Relaxed surfaces of N3V4Au5 (P-6m2)

Miller indices refer to the conventional cell with roughly a = 2.8 Å, c = 22.1 Å. A slab's termination, or an adsorbate's site, needn't be the most stable one. Unless it was free, the lattice is the bulk crystal's, which may come from another functional.

A (0001) slab (20 Au, 12 N and 16 V atoms), relaxed in r2SCAN with the first 32 atoms held:
48
Lattice="4.8608 0 0 0 5.5934 0 0 0 34.5407" pbc="T T F"
Au 0.796 1.404 12.4
Au 3.226 2.791 12.4
Au 0.796 4.2 12.4
Au 3.226 5.588 12.4
V 1.624 0.013 14.667
V 4.055 1.385 14.667
V 1.624 2.81 14.667
V 4.055 4.182 14.667
N 2.442 1.401 15.936
N 0.011 2.794 15.936
N 2.442 4.198 15.936
N 0.011 5.591 15.936
V 4.063 1.399 17.248
V 1.632 2.796 17.248
V 4.063 4.196 17.248
V 1.632 5.592 17.248
N 0.013 0.001 18.56
N 2.443 1.397 18.56
N 0.013 2.798 18.56
N 2.443 4.194 18.56
V 4.063 1.399 19.871
V 1.632 2.796 19.871
V 4.063 4.196 19.871
V 1.632 5.592 19.871
N 2.442 1.401 21.183
N 0.011 2.794 21.183
N 2.442 4.198 21.183
N 0.011 5.591 21.183
V 1.624 0.013 22.452
V 4.055 1.385 22.452
V 1.624 2.81 22.452
V 4.055 4.182 22.452
Au 1.616 0 7.232
Au 4.046 1.398 7.232
Au 1.616 2.797 7.232
Au 4.046 4.195 7.232
Au 4.843 0 9.864
Au 2.413 1.398 9.864
Au 4.843 2.797 9.864
Au 2.413 4.195 9.864
Au 0.796 1.402 24.714
Au 3.227 2.793 24.714
Au 0.796 4.198 24.714
Au 3.227 5.59 24.714
Au 4.843 0 27.272
Au 2.412 1.398 27.272
Au 4.843 2.797 27.272
Au 2.412 4.195 27.272
